Relaxed crystal structures

RaTm2O4 (Cmcm), relaxed in r2SCAN:
{"group": "Cmcm", "cell": {"a": 3.412, "b": 11.191, "c": 11.468}, "sites": [["Ra", "4c", 0, 0.1121, 0.25], ["Tm", "8f", 0, 0.3644, 0.0698], ["O", "4a", 0, 0, 0], ["O", "4c", 0, 0.4265, 0.25], ["O", "8f", 0, 0.2584, 0.5976]]}

CaTm2O4 (Cmcm), relaxed in r2SCAN:
{"group": "Cmcm", "cell": {"a": 3.244, "b": 10.785, "c": 10.758}, "sites": [["Ca", "4c", 0, 0.1125, 0.25], ["Tm", "8f", 0, 0.3675, 0.074], ["O", "4a", 0, 0, 0], ["O", "4c", 0, 0.4633, 0.25], ["O", "8f", 0, 0.2666, 0.6124]]}

CaSc2O4 (Cmcm), relaxed in HSEsol:
{"group": "Cmcm", "cell": {"a": 3.085, "b": 10.192, "c": 10.268}, "sites": [["Ca", "4c", 0, 0.1121, 0.25], ["Sc", "8f", 0, 0.3663, 0.0722], ["O", "4a", 0, 0, 0], ["O", "4c", 0, 0.4507, 0.25], ["O", "8f", 0, 0.2657, 0.6098]]}
